Relaxed crystal structures

SrTiF6 (Fm-3m), relaxed in r2SCAN0:
{"group": "Fm-3m", "cell": {"a": 8.531}, "sites": [["Sr", "4a", 0, 0, 0], ["Ti", "4b", 0.5, 0.5, 0.5], ["F", "24e", 0.2824, 0, 0]]}

MgHfF6 (P312), relaxed in r2SCAN0:
{"group": "P312", "cell": {"a": 5.014, "c": 4.753}, "sites": [["Hf", "1a", 0, 0, 0], ["Mg", "1f", "2/3", "1/3", 0.5], ["F", "6l", 0.3364, 0.0352, 0.2501]]}
